Relaxed structures: Fm-3m LiF(100) on I41/a BaMoO4(001)

4 cells of LiF(100) on 1 of BaMoO4(001), with [01-1] along [100]; the film is strained by −0.4% and −0.4% in the plane and +0.5% along its normal. The learned potential PET-MAD placed the film on the substrate, for up to three pairs of terminations. DFT then relaxed up to 6 Å on each side of the interface, with the rest of the substrate held and the rest of the film rigid, and the same atoms of each slab alone.

The interface (6 Ba, 36 F, 36 Li, 6 Mo and 24 O atoms), relaxed in r2SCAN+rVV10:
108
Lattice="5.5882 0 0 0 5.5882 0 0 0 50.4" pbc="T T F"
O 4.354 2.029 7.265
O 1.219 3.564 7.264
Ba 2.793 5.587 8.201
Mo 5.584 2.792 8.256
O 0.779 1.482 9.194
O 4.805 4.098 9.203
O 3.495 1.492 10.365
O 2.093 4.094 10.366
Ba 5.588 0.001 11.345
Mo 2.795 2.794 11.348
O 1.496 2.102 12.338
O 4.093 3.486 12.338
O 4.093 0.692 13.51
O 1.496 4.896 13.51
Mo 2.794 0 14.502
Ba 0 2.794 14.502
O 2.102 1.299 15.495
O 3.486 4.29 15.495
O 4.896 1.299 16.666
O 0.692 4.29 16.666
Mo 0 0 17.659
Ba 2.794 2.794 17.659
O 1.299 0.692 18.651
O 4.29 4.896 18.651
O 4.29 2.102 19.823
O 1.299 3.486 19.823
Mo 0 2.794 20.815
Ba 2.794 5.587 20.797
O 0.718 1.508 21.807
O 4.877 4.083 21.806
O 3.587 1.498 22.912
O 2.011 4.098 22.929
Mo 2.8 2.793 23.853
Ba 0 0.001 23.998
O 1.591 2.022 24.867
O 4.019 3.548 24.868
F 0.013 5.574 26.719
Li 1.444 1.461 26.957
Li 4.167 4.093 26.955
F 2.807 5.572 27.048
Li 4.188 1.409 27.221
F 0.012 2.777 27.184
Li 1.423 4.144 27.217
F 2.807 2.777 27.253
F 1.393 1.352 29.126
F 4.22 1.35 29.133
Li 0.011 2.777 29.11
Li 2.805 2.777 29.14
F 1.393 4.204 29.132
F 4.219 4.202 29.126
Li 2.805 5.571 29.085
Li 0.012 5.571 29.212
Li 1.411 1.378 31.122
Li 4.199 1.378 31.137
F 0.012 2.777 31.125
F 2.806 2.777 31.12
Li 1.411 4.175 31.137
Li 4.199 4.175 31.122
F 0.012 5.571 31.148
F 2.806 5.571 31.132
F 1.409 1.38 33.127
F 4.203 1.38 33.127
Li 0.012 2.777 33.127
Li 2.806 2.777 33.127
F 1.409 4.174 33.127
F 4.203 4.174 33.127
Li 0.012 5.571 33.127
Li 2.806 5.571 33.127
Li 1.409 1.38 35.12
Li 4.203 1.38 35.12
F 0.012 2.777 35.12
F 2.806 2.777 35.12
Li 1.409 4.174 35.12
Li 4.203 4.174 35.12
F 0.012 5.571 35.12
F 2.806 5.571 35.12
F 1.409 1.38 37.113
F 4.203 1.38 37.113
Li 0.012 2.777 37.113
Li 2.806 2.777 37.113
F 1.409 4.174 37.113
F 4.203 4.174 37.113
Li 0.012 5.571 37.113
Li 2.806 5.571 37.113
Li 1.409 1.38 39.105
Li 4.203 1.38 39.105
F 0.012 2.777 39.105
F 2.806 2.777 39.105
Li 1.409 4.174 39.105
Li 4.203 4.174 39.105
F 0.012 5.571 39.105
F 2.806 5.571 39.105
F 1.412 1.379 41.1
F 4.206 1.379 41.1
Li 0.016 2.778 41.11
Li 2.81 2.778 41.11
F 1.412 4.173 41.1
F 4.206 4.173 41.1
Li 0.016 5.572 41.11
Li 2.81 5.572 41.11
Li 1.411 1.378 43.048
Li 4.205 1.378 43.048
Li 1.411 4.172 43.048
Li 4.205 4.172 43.048
F 0.017 2.776 43.131
F 2.811 2.776 43.131
F 0.017 5.57 43.131
F 2.811 5.57 43.131

The strained slab of Fm-3m LiF(100) alone (36 F and 36 Li atoms), relaxed in r2SCAN+rVV10:
72
Lattice="5.5882 0 0 0 5.5882 0 0 0 30.24" pbc="T T F"
F 0.014 2.775 7.123
F 2.808 2.775 7.123
F 0.014 5.569 7.123
F 2.808 5.569 7.123
Li 1.41 1.376 7.182
Li 4.204 1.376 7.182
Li 1.41 4.17 7.182
Li 4.204 4.17 7.182
F 1.411 1.378 9.143
F 4.205 1.378 9.143
Li 0.012 2.774 9.13
Li 2.806 2.774 9.13
F 1.411 4.172 9.143
F 4.205 4.172 9.143
Li 0.012 5.568 9.13
Li 2.806 5.568 9.13
Li 1.408 1.378 11.133
Li 4.202 1.378 11.133
F 0.013 2.775 11.132
F 2.807 2.775 11.132
Li 1.408 4.172 11.133
Li 4.202 4.172 11.133
F 0.013 5.57 11.132
F 2.807 5.57 11.132
F 1.409 1.379 13.129
F 4.203 1.379 13.129
Li 0.011 2.776 13.129
Li 2.806 2.776 13.129
F 1.409 4.173 13.129
F 4.203 4.173 13.129
Li 0.011 5.57 13.129
Li 2.806 5.57 13.129
Li 1.409 1.379 15.122
Li 4.203 1.379 15.122
F 0.011 2.776 15.122
F 2.806 2.776 15.122
Li 1.409 4.173 15.122
Li 4.203 4.173 15.122
F 0.011 5.57 15.122
F 2.806 5.57 15.122
F 1.409 1.379 17.114
F 4.203 1.379 17.114
Li 0.011 2.776 17.114
Li 2.806 2.776 17.114
F 1.409 4.173 17.114
F 4.203 4.173 17.114
Li 0.011 5.57 17.114
Li 2.806 5.57 17.114
Li 1.409 1.379 19.107
Li 4.203 1.379 19.107
F 0.011 2.776 19.107
F 2.806 2.776 19.107
Li 1.409 4.173 19.107
Li 4.203 4.173 19.107
F 0.011 5.57 19.107
F 2.806 5.57 19.107
F 1.411 1.378 21.101
F 4.205 1.378 21.101
Li 0.015 2.777 21.112
Li 2.809 2.777 21.112
F 1.411 4.173 21.101
F 4.205 4.173 21.101
Li 0.015 5.571 21.112
Li 2.809 5.571 21.112
Li 1.41 1.377 23.05
Li 4.204 1.377 23.05
Li 1.41 4.171 23.05
Li 4.204 4.171 23.05
F 0.016 2.776 23.132
F 2.81 2.776 23.132
F 0.016 5.57 23.132
F 2.81 5.57 23.132
